Relaxed structures from a DFT study of the 90° Shockley partial in AlSb (F-43m)

They can include metastable forms and reference structures, such as a clean host or a free molecule. Learned potentials proposed many of the starting structures, and made any amorphous part.

A clean dipole's atoms and cell (144 Al and 144 Sb atoms), relaxed in r2SCAN:
288
Lattice="21.3824 -21.4636 0.0156 23.9224 21.4636 -0.0279 0 0 8.7394" pbc="T T T"
Sb 22.248 -18.338 0.013
Al 24.748 -17.434 0.015
Sb 24.636 -14.757 0.01
Sb 17.072 -14.743 0.012
Al 19.602 -13.849 0.013
Sb 11.96 -11.171 0.023
Sb 19.565 -11.168 0.01
Al 22.093 -10.28 0.008
Sb 22.128 -7.6 0.009
Sb 29.623 -7.618 0.001
Al 32.134 -6.757 0.023
Al 9.373 -6.666 0.019
Al 17.097 -6.69 0.002
Al 24.652 -6.702 0.005
Sb 32.194 -4.079 0.023
Sb 9.279 -3.988 0.02
Sb 24.783 -4.021 0.004
Al 4.175 -3.12 0.015
Al 19.795 -3.126 0.002
Al 27.309 -3.115 -0.004
Sb 20.169 -0.465 -0.002
Al 1.231 0.454 0.025
Sb 23.03 3.125 -0.001
Sb 38.588 3.09 0.014
Sb 15.638 3.261 -0.007
Al 25.566 4.039 -0.001
Al 41.113 4.042 -0.008
Al 18.129 4.08 0.004
Sb 18.204 6.736 0.008
Sb 25.689 6.714 0.002
Sb 33.329 6.654 0.037
Al 20.704 7.615 0.001
Al 28.225 7.602 0.008
Al 35.873 7.583 0.003
Sb 13.215 10.25 -0.013
Sb 20.728 10.282 0.007
Sb 28.267 10.283 0.003
Al 15.719 11.116 0.029
Al 23.231 11.186 -0.003
Al 30.8 11.179 0.016
Sb 23.19 13.862 -0.006
Sb 30.773 13.864 -0.002
Al 18.184 14.67 -0.008
Al 25.7 14.76 -0.009
Sb 25.583 17.436 -0.019
Al 20.547 18.313 -0.017
Sb 3.781 -0.453 0.094
Al 8.661 0.431 0.063
Al 33.304 3.95 0.091
Sb 15.692 13.776 0.075
Al 34.714 -3.28 0.216
Al 15.1 0.672 0.319
Sb 35.248 -0.67 0.738
Al 12.735 0.66 1.403
Sb 37.892 -0.665 1.934
Sb 13.326 -3.889 2.02
Al 13.265 -6.594 2.118
Sb 31.344 -0.502 2.131
Al 26.474 0.466 2.108
Sb 11.942 3.17 2.058
Al 7.069 4.077 2.141
Al 9.477 7.63 2.12
Sb 18.488 -18.32 2.194
Al 21.003 -17.419 2.198
Sb 20.874 -14.746 2.194
Sb 28.367 -14.725 2.17
Al 15.757 -13.885 2.197
Al 23.389 -13.856 2.193
Sb 15.752 -11.182 2.19
Sb 23.346 -11.181 2.189
Sb 30.83 -11.181 2.167
Al 33.348 -10.363 2.183
Al 18.293 -10.278 2.197
Al 25.855 -10.278 2.19
Al 10.697 -10.228 2.212
Sb 33.337 -7.715 2.189
Sb 18.334 -7.589 2.203
Sb 25.883 -7.606 2.188
Sb 10.711 -7.516 2.2
Al 20.878 -6.703 2.195
Al 28.395 -6.724 2.182
Sb 5.494 -3.994 2.208
Sb 21.014 -4.022 2.201
Sb 28.494 -4.046 2.181
Al 38.259 -3.308 2.192
Al 31.004 -3.178 2.203
Al 15.972 -3.066 2.161
Al 23.557 -3.113 2.185
Al 8.021 -3.04 2.244
Sb 23.914 -0.446 2.168
Al 19.047 0.443 2.218
Al 42.794 0.476 2.153
Sb 4.609 3.116 2.182
Sb 19.299 3.117 2.19
Sb 26.838 3.13 2.172
Al 37.184 3.899 2.196
Al 21.807 4.027 2.189
Al 29.416 4.002 2.182
Al 14.387 4.148 2.15
Sb 37.135 6.618 2.18
Sb 21.928 6.702 2.187
Sb 29.507 6.691 2.185
Sb 14.453 6.79 2.186
Al 16.965 7.605 2.193
Al 24.441 7.614 2.187
Al 32.062 7.567 2.231
Sb 16.975 10.261 2.21
Sb 24.484 10.293 2.185
Sb 32.094 10.275 2.201
Al 19.471 11.158 2.191
Al 27.005 11.195 2.186
Sb 19.43 13.826 2.191
Sb 26.981 13.876 2.18
Al 21.921 14.739 2.18
Al 29.506 14.787 2.186
Sb 21.801 17.413 2.168
Al 24.29 18.328 2.164
Sb 23.93 21 2.171
Al 35.831 -6.862 2.302
Sb 16.553 -0.448 2.256
Al 5.105 0.46 2.252
Sb 34.536 3.038 2.326
Sb 35.794 -4.21 2.429
Sb 7.706 -0.368 2.413
Al 33.791 0.457 2.662
Sb 12.775 -0.405 3.936
Al 38.904 0.457 4.237
Sb 14.509 -7.517 4.34
Al 12.168 -3.001 4.265
Sb 27.592 -0.455 4.332
Sb 41.49 -0.461 4.276
Al 30.097 0.463 4.259
Sb 15.555 3.111 4.314
Al 41.108 4.032 4.344
Al 10.74 4.117 4.267
Sb 10.723 6.773 4.294
Al 20.547 18.334 4.346
Sb 22.257 -18.333 4.382
Al 24.758 -17.432 4.385
Sb 17.069 -14.754 4.376
Sb 24.632 -14.762 4.378
Al 19.601 -13.859 4.378
Al 27.131 -13.867 4.371
Sb 11.962 -11.182 4.389
Sb 19.568 -11.179 4.375
Sb 27.078 -11.2 4.371
Al 22.094 -10.288 4.374
Al 29.582 -10.33 4.358
Al 14.49 -10.226 4.365
Sb 29.575 -7.675 4.367
Sb 22.133 -7.61 4.373
Al 32.095 -6.896 4.374
Al 17.074 -6.656 4.385
Al 24.652 -6.704 4.37
Al 9.455 -6.54 4.391
Sb 32.09 -4.26 4.364
Sb 39.484 -4.104 4.406
Sb 17.172 -3.968 4.395
Sb 24.779 -4.028 4.366
Sb 9.485 -3.808 4.394
Al 4.147 -3.132 4.381
Al 19.763 -3.106 4.382
Al 27.3 -3.128 4.362
Sb 3.778 -0.461 4.375
Al 15.276 0.424 4.413
Al 1.254 0.462 4.355
Al 22.713 0.457 4.39
Sb 23.045 3.125 4.369
Sb 30.666 3.096 4.394
Sb 38.564 3.116 4.362
Sb 8.245 3.256 4.358
Al 18.057 4.006 4.366
Al 25.581 4.036 4.36
Sb 33.324 6.643 4.443
Sb 18.171 6.681 4.376
Sb 25.705 6.717 4.365
Al 13.217 7.64 4.366
Al 20.676 7.582 4.37
Al 28.241 7.617 4.366
Al 35.874 7.569 4.374
Sb 13.209 10.288 4.374
Sb 20.713 10.254 4.371
Sb 28.294 10.307 4.365
Al 15.728 11.105 4.403
Al 23.216 11.17 4.37
Al 30.83 11.227 4.376
Sb 15.712 13.754 4.447
Sb 23.178 13.846 4.365
Sb 30.841 13.932 4.364
Al 18.185 14.689 4.386
Al 25.687 14.747 4.361
Sb 25.563 17.422 4.351
Sb 20.156 -0.446 4.454
Al 33.29 3.937 4.511
Al 34.51 -3.306 4.607
Al 8.824 0.665 4.697
Sb 34.008 -0.684 5.145
Al 11.185 0.652 5.781
Sb 31.351 -0.672 6.312
Sb 11.914 3.165 6.434
Sb 30.833 -11.184 6.542
Sb 15.772 -11.15 6.546
Al 13.261 -6.595 6.546
Sb 13.316 -3.888 6.539
Al 30.956 -3.303 6.538
Sb 37.9 -0.511 6.473
Al 26.459 0.482 6.54
Al 42.777 0.462 6.466
Al 14.408 4.036 6.511
Al 21.795 4.013 6.549
Sb 14.438 6.704 6.532
Al 9.484 7.62 6.495
Al 24.438 7.6 6.549
Sb 26.969 13.856 6.544
Al 21.922 14.745 6.547
Al 29.492 14.76 6.543
Sb 21.804 17.424 6.534
Al 24.295 18.338 6.535
Sb 23.955 21.015 6.51
Sb 18.464 -18.332 6.56
Al 20.987 -17.432 6.565
Sb 20.863 -14.756 6.566
Sb 28.365 -14.719 6.572
Al 23.38 -13.867 6.565
Al 15.8 -13.838 6.561
Sb 23.334 -11.191 6.563
Al 18.311 -10.268 6.558
Al 25.844 -10.294 6.554
Al 33.341 -10.333 6.575
Al 10.698 -10.233 6.573
Sb 33.333 -7.682 6.585
Sb 18.351 -7.588 6.553
Sb 25.863 -7.624 6.557
Sb 10.71 -7.521 6.571
Al 35.839 -6.853 6.641
Al 28.375 -6.762 6.555
Al 20.891 -6.704 6.557
Sb 28.444 -4.097 6.555
Sb 5.468 -4.029 6.556
Sb 21.027 -4.029 6.552
Al 38.22 -3.194 6.567
Al 7.982 -3.064 6.559
Al 23.569 -3.119 6.554
Al 15.929 -3.035 6.602
Sb 23.937 -0.455 6.564
Al 4.892 0.45 6.603
Al 18.834 0.451 6.622
Sb 4.603 3.126 6.559
Sb 19.273 3.109 6.555
Sb 26.821 3.144 6.555
Al 29.382 4.035 6.553
Al 37.279 4.02 6.582
Al 7.073 4.084 6.57
Sb 21.921 6.692 6.553
Sb 29.494 6.715 6.56
Sb 37.194 6.705 6.557
Al 16.943 7.576 6.562
Al 32.045 7.599 6.598
Sb 16.967 10.239 6.585
Sb 24.48 10.279 6.551
Sb 32.087 10.296 6.568
Al 19.468 11.133 6.557
Al 27.002 11.177 6.55
Sb 19.44 13.798 6.556
Sb 35.807 -4.2 6.719
Sb 7.379 -0.445 6.655
Sb 34.742 3.088 6.701
Sb 16.223 -0.365 6.772
Al 35.471 0.502 7.025
Sb 11.152 -0.431 8.296
Al 11.797 -3.029 8.626
Al 39.152 0.448 8.605
Al 30.358 0.458 8.615
Al 10.752 4.101 8.632
Al 27.125 -13.82 8.743
Sb 27.092 -11.156 8.742
Al 14.5 -10.258 8.736
Al 29.605 -10.287 8.726
Sb 14.542 -7.566 8.708
Sb 39.476 -4.131 8.725
Sb 17.229 -4.014 8.736
Sb 27.766 -0.453 8.661
Sb 41.656 -0.469 8.686
Al 22.694 0.46 8.724
Sb 8.308 3.12 8.723
Sb 30.698 3.116 8.711
Sb 10.716 6.754 8.678
Al 13.222 7.598 8.716

A clean dipole's atoms and cell (144 Al and 144 Sb atoms), relaxed in r2SCAN:
288
Lattice="21.3501 -21.4724 -0.0501 23.8666 21.4724 -0.0442 0 0 8.7394" pbc="T T T"
Sb 29.811 10.294 -0.051
Sb 23.791 -18.347 0.042
Al 18.759 -17.427 0.036
Sb 18.636 -14.75 0.001
Sb 26.153 -14.759 -0.013
Al 21.151 -13.857 -0.011
Al 28.626 -13.815 -0.027
Sb 13.516 -11.181 0.006
Sb 8.489 -7.556 0.029
Al 11.015 -6.568 0.032
Al 36.023 -3.273 0.001
Sb 43.085 -0.44 0.046
Sb 40.108 3.139 0.006
Al 34.879 3.864 -0.03
Sb 34.856 6.594 -0.032
Al 37.382 7.577 -0.029
Al 32.349 11.202 -0.033
Sb 17.222 13.818 -0.018
Sb 24.71 13.873 -0.017
Al 19.695 14.765 -0.013
Al 27.227 14.763 -0.012
Sb 19.58 17.438 0.033
Sb 27.119 17.443 0.024
Al 22.056 18.357 0.032
Sb 11.031 -3.834 0.077
Al 5.768 -3.125 0.075
Al 40.527 0.472 0.079
Sb 9.778 3.246 0.1
Al 4.921 4.044 0.091
Sb 35.607 -0.65 0.23
Sb 5.414 -0.454 0.239
Al 2.854 0.464 0.161
Al 10.373 0.674 0.598
Al 12.845 0.68 1.597
Sb 32.925 -0.649 1.815
Sb 17.846 -0.458 1.92
Sb 29.952 -4.065 2.026
Sb 14.923 -3.973 2.043
Sb 22.554 -4.022 2.048
Al 32.473 -3.27 1.992
Al 17.513 -3.123 2.043
Al 25.085 -3.097 2.04
Sb 25.41 -0.43 2.004
Al 20.411 0.455 1.99
Al 27.969 0.479 1.97
Sb 20.769 3.117 2.047
Sb 28.355 3.14 2.047
Al 15.883 4.077 2.044
Sb 17.326 -11.177 2.149
Sb 24.865 -11.182 2.125
Sb 32.335 -11.139 2.063
Al 19.856 -10.284 2.133
Al 27.36 -10.265 2.11
Sb 34.848 -7.709 2.05
Sb 19.896 -7.603 2.094
Sb 27.379 -7.6 2.075
Al 37.325 -6.79 2.12
Al 14.835 -6.665 2.101
Al 22.424 -6.7 2.083
Al 29.886 -6.726 2.051
Sb 13.378 3.262 2.074
Al 23.301 4.04 2.053
Al 30.958 3.976 2.051
Sb 15.968 6.731 2.081
Sb 23.431 6.718 2.089
Sb 31.028 6.674 2.098
Al 33.587 7.541 2.147
Al 18.47 7.612 2.091
Al 25.96 7.62 2.094
Al 11.002 7.695 2.107
Sb 18.494 10.275 2.124
Sb 26.005 10.301 2.129
Al 13.514 11.127 2.103
Al 20.988 11.194 2.13
Al 28.536 11.191 2.137
Sb 20.039 -18.331 2.226
Al 22.54 -17.43 2.221
Sb 14.823 -14.77 2.202
Sb 22.411 -14.757 2.178
Al 17.352 -13.863 2.182
Al 24.91 -13.855 2.167
Al 12.255 -10.243 2.193
Sb 12.276 -7.524 2.205
Al 7.177 -6.685 2.218
Sb 37.254 -4.139 2.178
Sb 7.104 -3.995 2.249
Al 39.68 -3.127 2.174
Al 44.302 0.475 2.228
Sb 36.259 3.047 2.175
Al 38.787 4.014 2.184
Sb 8.518 6.791 2.212
Sb 33.607 10.26 2.151
Sb 20.945 13.868 2.168
Sb 28.516 13.879 2.169
Al 23.444 14.77 2.172
Sb 23.324 17.446 2.211
Al 25.824 18.342 2.215
Al 9.624 -3.02 2.298
Sb 1.638 -0.454 2.341
Sb 39.318 -0.459 2.278
Sb 6.151 3.131 2.284
Al 8.582 4.142 2.275
Al 36.735 0.391 2.367
Al 6.624 0.485 2.438
Sb 9.192 -0.385 2.75
Sb 14.034 -0.378 3.826
Al 31.779 0.39 4.049
Sb 29.187 -0.44 4.141
Al 16.624 0.465 4.09
Sb 31.081 -7.646 4.237
Al 33.604 -6.873 4.231
Sb 33.594 -4.249 4.191
Sb 18.766 -4.025 4.232
Sb 26.291 -4.007 4.227
Al 21.321 -3.123 4.23
Al 28.812 -3.1 4.208
Al 13.663 -3.027 4.223
Sb 21.634 -0.454 4.179
Al 24.188 0.477 4.192
Sb 17.038 3.118 4.222
Sb 24.538 3.142 4.236
Sb 32.24 3.05 4.232
Al 19.555 4.021 4.235
Al 27.099 4.042 4.236
Al 28.626 -13.815 4.343
Sb 21.113 -11.179 4.321
Sb 28.587 -11.161 4.297
Al 16.054 -10.28 4.332
Al 23.627 -10.277 4.307
Al 31.087 -10.288 4.251
Sb 16.095 -7.586 4.289
Sb 23.661 -7.6 4.27
Al 18.643 -6.706 4.276
Al 26.171 -6.682 4.258
Al 34.879 3.864 4.34
Al 12.214 4.217 4.281
Sb 34.856 6.594 4.338
Sb 19.682 6.696 4.272
Sb 27.216 6.724 4.275
Sb 12.239 6.848 4.282
Al 14.759 7.634 4.271
Al 22.191 7.614 4.277
Al 29.768 7.597 4.286
Al 37.382 7.577 4.34
Sb 14.762 10.276 4.287
Sb 22.23 10.292 4.312
Sb 29.811 10.294 4.319
Al 17.258 11.163 4.313
Al 24.743 11.194 4.318
Al 32.349 11.202 4.337
Sb 23.791 -18.347 4.412
Al 18.759 -17.427 4.406
Sb 18.636 -14.75 4.37
Sb 26.153 -14.759 4.357
Al 21.151 -13.857 4.359
Sb 13.516 -11.181 4.375
Sb 8.489 -7.556 4.399
Al 11.015 -6.568 4.402
Sb 11.031 -3.834 4.447
Al 36.023 -3.274 4.371
Al 5.768 -3.125 4.445
Sb 43.085 -0.44 4.416
Al 40.527 0.472 4.449
Sb 40.108 3.139 4.375
Sb 17.222 13.818 4.351
Sb 24.71 13.873 4.353
Al 19.695 14.765 4.357
Al 27.227 14.763 4.358
Sb 19.58 17.438 4.402
Sb 27.119 17.443 4.393
Al 22.056 18.357 4.402
Al 2.853 0.464 4.53
Sb 9.778 3.246 4.47
Al 4.921 4.044 4.461
Sb 35.609 -0.65 4.6
Sb 5.414 -0.454 4.609
Al 10.373 0.674 4.968
Al 12.846 0.68 5.967
Sb 32.924 -0.649 6.184
Sb 17.846 -0.458 6.29
Al 27.969 0.479 6.34
Sb 32.335 -11.139 6.433
Sb 34.848 -7.709 6.42
Sb 27.379 -7.6 6.445
Al 29.886 -6.726 6.421
Sb 29.952 -4.065 6.396
Sb 14.923 -3.973 6.413
Sb 22.554 -4.022 6.418
Al 32.473 -3.271 6.361
Al 17.513 -3.123 6.413
Al 25.085 -3.097 6.41
Sb 25.41 -0.43 6.374
Al 20.411 0.455 6.359
Sb 20.769 3.117 6.417
Sb 28.355 3.14 6.416
Sb 13.378 3.262 6.443
Al 23.301 4.04 6.423
Al 30.957 3.976 6.421
Al 15.883 4.077 6.414
Sb 22.411 -14.757 6.548
Al 24.91 -13.855 6.537
Sb 17.326 -11.177 6.519
Sb 24.865 -11.182 6.495
Al 19.856 -10.284 6.503
Al 27.36 -10.265 6.479
Sb 19.896 -7.603 6.464
Al 37.325 -6.791 6.49
Al 14.835 -6.665 6.471
Al 22.424 -6.7 6.453
Sb 37.254 -4.14 6.547
Al 39.68 -3.128 6.544
Sb 36.259 3.047 6.545
Sb 15.968 6.731 6.451
Sb 23.431 6.718 6.458
Sb 31.028 6.674 6.468
Al 33.587 7.541 6.517
Al 18.47 7.612 6.46
Al 25.96 7.62 6.464
Al 11.002 7.695 6.477
Sb 18.494 10.275 6.494
Sb 26.005 10.301 6.499
Sb 33.607 10.26 6.521
Al 13.514 11.127 6.472
Al 20.988 11.194 6.5
Al 28.536 11.191 6.507
Sb 20.945 13.868 6.537
Sb 28.516 13.879 6.539
Al 23.444 14.77 6.542
Sb 20.039 -18.331 6.596
Al 22.54 -17.43 6.591
Sb 14.823 -14.77 6.572
Al 17.352 -13.863 6.552
Al 12.255 -10.243 6.563
Sb 12.276 -7.524 6.575
Al 7.177 -6.685 6.588
Sb 7.104 -3.995 6.619
Sb 39.318 -0.459 6.648
Al 44.302 0.475 6.598
Al 38.787 4.014 6.554
Al 8.582 4.142 6.645
Sb 8.518 6.791 6.582
Sb 23.324 17.446 6.581
Al 25.824 18.342 6.585
Al 9.624 -3.02 6.667
Sb 1.638 -0.454 6.711
Al 36.736 0.391 6.738
Sb 6.151 3.131 6.654
Al 6.623 0.485 6.807
Sb 9.191 -0.385 7.119
Sb 14.034 -0.378 8.196
Al 31.78 0.39 8.419
Sb 21.634 -0.454 8.549
Sb 29.187 -0.44 8.51
Al 16.624 0.465 8.459
Al 31.087 -10.288 8.621
Sb 23.661 -7.6 8.64
Sb 31.081 -7.646 8.607
Al 33.604 -6.872 8.6
Al 18.643 -6.706 8.645
Al 26.171 -6.682 8.628
Sb 33.594 -4.249 8.56
Sb 18.766 -4.025 8.602
Sb 26.292 -4.007 8.596
Al 21.321 -3.123 8.6
Al 28.812 -3.1 8.577
Al 13.663 -3.028 8.593
Al 24.188 0.477 8.562
Sb 17.038 3.118 8.592
Sb 24.538 3.142 8.605
Sb 32.24 3.05 8.601
Al 19.555 4.021 8.605
Al 27.099 4.042 8.605
Sb 19.682 6.696 8.641
Sb 27.216 6.724 8.645
Al 14.759 7.634 8.64
Al 22.191 7.614 8.647
Sb 21.113 -11.179 8.691
Sb 28.587 -11.161 8.667
Al 16.054 -10.28 8.701
Al 23.627 -10.277 8.677
Sb 16.095 -7.586 8.659
Al 12.215 4.217 8.651
Sb 12.239 6.848 8.652
Al 29.768 7.597 8.656
Sb 14.762 10.276 8.657
Sb 22.23 10.292 8.681
Al 17.258 11.163 8.683
Al 24.743 11.194 8.687

A clean dipole's atoms and cell (144 Al and 144 Sb atoms), relaxed in r2SCAN:
288
Lattice="21.349 -21.4726 -0.0498 23.8672 21.4726 -0.0445 0 0 8.7394" pbc="T T T"
Al 25.363 11.189 -0.051
Sb 24.409 -18.352 0.044
Al 19.378 -17.433 0.038
Sb 19.254 -14.756 0.002
Sb 26.771 -14.764 -0.012
Al 14.134 -13.901 0.016
Al 21.77 -13.862 -0.009
Al 29.245 -13.821 -0.025
Sb 14.134 -11.187 0.007
Sb 21.732 -11.184 -0.047
Al 16.673 -10.285 -0.037
Sb 9.108 -7.561 0.031
Al 11.634 -6.573 0.033
Al 36.642 -3.279 0.003
Sb 43.704 -0.445 0.047
Sb 40.727 3.134 0.007
Al 35.498 3.859 -0.029
Sb 35.475 6.589 -0.031
Sb 30.43 10.289 -0.05
Al 32.968 11.197 -0.032
Sb 17.842 13.813 -0.017
Sb 25.329 13.868 -0.016
Al 20.314 14.76 -0.012
Al 27.847 14.758 -0.011
Sb 20.2 17.432 0.034
Sb 27.739 17.438 0.025
Al 22.676 18.352 0.034
Sb 11.65 -3.839 0.078
Al 6.388 -3.13 0.076
Al 41.146 0.467 0.081
Sb 10.397 3.24 0.102
Al 5.541 4.039 0.093
Sb 36.227 -0.655 0.231
Sb 6.033 -0.459 0.241
Al 3.473 0.459 0.162
Al 10.993 0.669 0.599
Al 13.466 0.675 1.599
Sb 33.543 -0.654 1.816
Sb 18.465 -0.463 1.922
Sb 30.571 -4.07 2.027
Sb 15.542 -3.978 2.045
Sb 23.173 -4.027 2.05
Al 33.092 -3.276 1.993
Al 18.132 -3.128 2.045
Al 25.704 -3.103 2.042
Sb 26.029 -0.436 2.006
Al 21.03 0.45 1.991
Al 28.588 0.474 1.971
Sb 21.388 3.111 2.048
Sb 28.974 3.135 2.048
Al 16.502 4.072 2.045
Sb 25.484 -11.187 2.127
Al 20.474 -10.289 2.135
Al 27.979 -10.27 2.111
Sb 35.466 -7.714 2.052
Sb 20.515 -7.608 2.095
Sb 27.998 -7.605 2.077
Al 15.454 -6.671 2.103
Al 23.043 -6.705 2.084
Al 30.505 -6.731 2.053
Sb 13.998 3.257 2.075
Al 23.92 4.035 2.055
Al 31.577 3.971 2.053
Sb 16.588 6.726 2.083
Sb 24.051 6.712 2.09
Sb 31.647 6.668 2.099
Al 34.206 7.536 2.148
Al 19.089 7.607 2.092
Al 26.58 7.614 2.095
Al 11.621 7.689 2.108
Sb 11.605 10.328 2.114
Sb 19.114 10.27 2.126
Sb 26.625 10.296 2.13
Al 14.134 11.122 2.104
Al 21.607 11.189 2.132
Al 29.155 11.185 2.138
Sb 20.657 -18.337 2.228
Al 23.159 -17.436 2.223
Sb 15.441 -14.775 2.204
Sb 23.03 -14.763 2.18
Al 17.97 -13.868 2.184
Al 25.529 -13.86 2.169
Sb 17.945 -11.182 2.151
Al 12.873 -10.249 2.195
Sb 12.895 -7.529 2.207
Al 7.796 -6.69 2.22
Sb 37.873 -4.145 2.179
Al 40.299 -3.133 2.175
Sb 36.878 3.042 2.177
Al 39.406 4.008 2.185
Sb 9.138 6.786 2.213
Sb 34.226 10.255 2.153
Sb 21.565 13.863 2.169
Sb 29.136 13.874 2.17
Al 16.595 14.677 2.172
Al 24.064 14.765 2.173
Sb 23.944 17.441 2.213
Al 26.444 18.337 2.216
Al 21.053 -21.003 2.274
Sb 7.723 -4 2.251
Al 10.243 -3.025 2.299
Sb 2.257 -0.459 2.342
Sb 39.937 -0.465 2.279
Sb 6.771 3.126 2.286
Al 9.202 4.136 2.277
Al 37.354 0.386 2.369
Al 7.243 0.479 2.439
Sb 9.811 -0.391 2.751
Sb 14.654 -0.383 3.828
Sb 29.806 -0.445 4.142
Al 32.398 0.385 4.051
Al 17.244 0.46 4.091
Sb 31.7 -7.651 4.239
Al 34.222 -6.878 4.232
Sb 34.213 -4.254 4.192
Sb 19.384 -4.03 4.234
Sb 26.91 -4.012 4.228
Al 21.94 -3.128 4.232
Al 29.431 -3.105 4.209
Al 14.282 -3.033 4.225
Sb 22.253 -0.459 4.181
Al 24.807 0.472 4.193
Sb 32.859 3.045 4.233
Sb 17.657 3.112 4.223
Sb 25.158 3.137 4.237
Al 20.175 4.016 4.236
Al 27.718 4.037 4.237
Al 29.245 -13.821 4.345
Sb 21.732 -11.184 4.323
Sb 29.206 -11.167 4.298
Al 16.673 -10.285 4.333
Al 24.245 -10.282 4.309
Al 31.706 -10.293 4.252
Sb 16.713 -7.591 4.291
Sb 24.279 -7.605 4.272
Al 19.261 -6.712 4.277
Al 26.79 -6.687 4.259
Al 35.498 3.859 4.341
Al 12.834 4.212 4.283
Sb 35.475 6.589 4.339
Sb 20.301 6.69 4.273
Sb 27.836 6.719 4.277
Sb 12.858 6.843 4.284
Al 15.378 7.629 4.272
Al 22.81 7.609 4.278
Al 30.388 7.592 4.287
Sb 15.381 10.271 4.288
Sb 22.85 10.287 4.313
Sb 30.43 10.289 4.32
Al 17.878 11.158 4.314
Al 25.363 11.189 4.319
Al 32.968 11.197 4.338
Sb 24.409 -18.352 4.414
Al 19.378 -17.433 4.408
Sb 19.254 -14.756 4.372
Sb 26.771 -14.764 4.358
Al 14.133 -13.901 4.386
Al 21.77 -13.862 4.361
Sb 14.134 -11.187 4.377
Sb 9.108 -7.561 4.401
Al 11.634 -6.573 4.403
Sb 11.65 -3.839 4.448
Al 36.642 -3.279 4.372
Al 6.388 -3.13 4.446
Sb 43.704 -0.445 4.417
Sb 40.727 3.134 4.377
Sb 17.842 13.813 4.352
Sb 25.329 13.868 4.354
Al 20.314 14.76 4.358
Al 27.847 14.758 4.359
Sb 20.2 17.432 4.403
Sb 27.739 17.438 4.395
Al 22.676 18.352 4.403
Al 3.473 0.459 4.532
Al 41.146 0.467 4.45
Sb 10.398 3.241 4.471
Al 5.541 4.039 4.463
Sb 36.227 -0.656 4.601
Sb 6.033 -0.459 4.61
Al 10.992 0.669 4.969
Al 13.464 0.675 5.968
Sb 33.543 -0.654 6.186
Sb 18.465 -0.463 6.292
Al 28.588 0.474 6.341
Sb 35.466 -7.714 6.421
Sb 27.998 -7.605 6.447
Al 30.505 -6.731 6.422
Sb 30.571 -4.07 6.397
Sb 15.542 -3.978 6.414
Sb 23.173 -4.027 6.419
Al 33.092 -3.276 6.363
Al 18.132 -3.128 6.415
Al 25.704 -3.103 6.411
Sb 26.029 -0.436 6.375
Al 21.03 0.45 6.361
Sb 21.388 3.111 6.418
Sb 28.974 3.135 6.418
Sb 13.998 3.257 6.445
Al 23.921 4.035 6.425
Al 31.577 3.971 6.422
Al 16.502 4.071 6.415
Sb 23.03 -14.763 6.55
Al 25.529 -13.86 6.539
Sb 17.945 -11.182 6.521
Sb 25.484 -11.187 6.497
Al 20.474 -10.289 6.505
Al 27.979 -10.27 6.481
Sb 20.515 -7.608 6.465
Al 15.454 -6.671 6.472
Al 23.043 -6.705 6.454
Sb 37.873 -4.145 6.549
Al 40.299 -3.133 6.545
Sb 36.878 3.042 6.546
Sb 16.588 6.726 6.452
Sb 24.051 6.712 6.46
Sb 31.647 6.668 6.469
Al 34.206 7.536 6.518
Al 19.089 7.607 6.462
Al 26.58 7.614 6.465
Al 11.621 7.689 6.478
Sb 11.605 10.328 6.484
Sb 19.114 10.27 6.495
Sb 26.625 10.296 6.5
Sb 34.226 10.255 6.522
Al 14.134 11.122 6.474
Al 21.607 11.189 6.501
Al 29.155 11.185 6.508
Sb 21.565 13.863 6.538
Sb 29.136 13.874 6.54
Al 16.595 14.677 6.541
Al 24.064 14.765 6.543
Al 21.053 -21.003 6.644
Sb 20.657 -18.337 6.597
Al 23.158 -17.436 6.593
Sb 15.441 -14.775 6.573
Al 17.97 -13.868 6.554
Al 12.873 -10.249 6.564
Sb 12.895 -7.529 6.576
Al 7.796 -6.69 6.589
Sb 7.724 -4 6.62
Sb 39.937 -0.465 6.649
Al 39.406 4.008 6.555
Al 9.202 4.136 6.646
Sb 9.138 6.786 6.583
Sb 23.944 17.441 6.582
Al 26.444 18.337 6.586
Al 10.243 -3.025 6.669
Sb 2.257 -0.459 6.712
Al 37.355 0.386 6.738
Sb 6.771 3.126 6.655
Al 7.243 0.479 6.809
Sb 9.811 -0.39 7.121
Sb 14.653 -0.384 8.197
Al 32.399 0.385 8.42
Sb 29.806 -0.445 8.512
Al 17.243 0.46 8.461
Al 31.706 -10.293 8.622
Sb 31.7 -7.651 8.609
Sb 24.279 -7.605 8.642
Al 34.222 -6.878 8.602
Al 19.261 -6.712 8.647
Al 26.79 -6.687 8.629
Sb 34.213 -4.254 8.562
Sb 19.384 -4.03 8.603
Sb 26.91 -4.012 8.598
Al 21.94 -3.128 8.602
Al 29.431 -3.105 8.579
Al 14.282 -3.033 8.595
Sb 22.253 -0.459 8.55
Al 24.807 0.472 8.563
Sb 32.859 3.045 8.602
Sb 17.657 3.112 8.593
Sb 25.158 3.137 8.607
Al 20.175 4.016 8.606
Al 27.718 4.037 8.607
Sb 20.301 6.69 8.643
Sb 27.836 6.719 8.646
Al 15.378 7.629 8.642
Al 22.81 7.609 8.648
Sb 29.206 -11.167 8.668
Al 24.245 -10.282 8.678
Sb 16.713 -7.591 8.661
Al 12.834 4.212 8.652
Sb 12.858 6.843 8.653
Al 30.388 7.592 8.657
Sb 15.381 10.271 8.658
Sb 22.85 10.287 8.682
Al 17.878 11.158 8.684

The stacking fault alone (6 Al and 6 Sb atoms), relaxed in r2SCAN:
12
Lattice="3.7843 0 2.1849 2.5229 21.4401 0 0 0 4.3697" pbc="T T T"
Al 2.523 7.598 2.185
Sb 2.523 10.273 2.185
Al 5.045 11.165 2.185
Sb 5.045 13.841 2.185
Al 2.523 18.305 2.185
Sb 2.523 20.991 2.185
Al 1.261 0.451 4.37
Sb 1.261 3.138 4.37
Al 3.784 4.032 4.37
Sb 3.784 6.706 4.37
Al 3.784 14.733 4.37
Sb 3.784 17.407 4.37
